Ca2TiPtO6 (I4/m)

This crystal was modelled from Sr2TiPtO6 (I4/m; itself a constructed crystal) by replacing Sr by Ca.

Structure relaxed by HSE06 in our DFT code. Also run on that structure: RPA@r2SCAN (VASP). Relaxed separately: r2SCAN (our DFT code).

Computing times, on virtual CPUs of a shared AMD EPYC server
Method | k-points | One run
HSE06 (our DFT code) | 7×7×7 | 62 s on 4 CPUs
r2SCAN (our DFT code) | 7×7×7 | 63 s on 1 CPU
SCAN+rVV10 (VASP) | 7×7×7 | not given
LAK (VASP) | 7×7×7 | not given
r2SCAN0 (our DFT code) | 3×3×3 | 42 s on 1 CPU
G0W0@PBEsol (VASP) | 4×4×4 | not given
evGW0@r2SCAN (VASP) | 4×4×4 | not given
RPA@r2SCAN (VASP) | n/a | not given
One run is the wall time to compute the 10-atom cell from scratch, at fixed geometry with those k-points, plus any analysis of its bands, orbitals and charges, which differs between methods. Semilocal runs correct the energies, forces and stresses of r2SCAN0 (our DFT code) for a coarse k-mesh, and a single run's time leaves them out. The RPA's time for a cell covers about twenty starts of its program, on the primitive cell and several k-meshes, which count as one run.

A machine-learned potential finds that this structure, once disturbed, distorts and gains at least 40 meV per atom. Spin-orbit coupling is left out of the properties listed below, though the crystal holds Pt. The RPA's numerical error is about 5 meV per atom in a crystal with a clear gap and 15 in one without, or at times three times that, so it doesn't resolve smaller differences.

The crystal is tetragonal (I4/m). Its primitive cell in extended XYZ format, in Å:
10
Lattice="-2.6938 2.6938 3.8972 2.6938 -2.6938 3.8972 2.6938 2.6938 -3.8972" pbc="T T T"
O 0 0 1.975
O 0 0 5.82
O 1.032 1.698 0
O 1.662 0.995 3.897
O 3.689 1.032 0
O -0.995 1.662 3.897
Ti 0 0 3.897
Ca 0 2.694 1.949
Ca 2.694 0 1.949
Pt 0 0 0

At 0 K, HSE06 finds it unstable, with imaginary vibration at the zone centre (down to 144i cm⁻¹).

Property | HSE06 | r2SCAN | RPA@r2SCAN
Band gap (eV) | 2.58 | 1.32 | n/a
Formation energy (eV/atom) | −2.406 | −2.568 | −2.497
Volume per atom (Å³) | 11.31 | 11.41 | n/a

In HSE06 the gap is nearly direct. The self-consistent evGW0@r2SCAN in the program VASP gives a band gap of 2.98 eV. r2SCAN0 typically makes a semiconductor's gap 0.7 eV too wide. The hybrid r2SCAN0 in our DFT code disagrees on the band gap, giving 3.63 eV.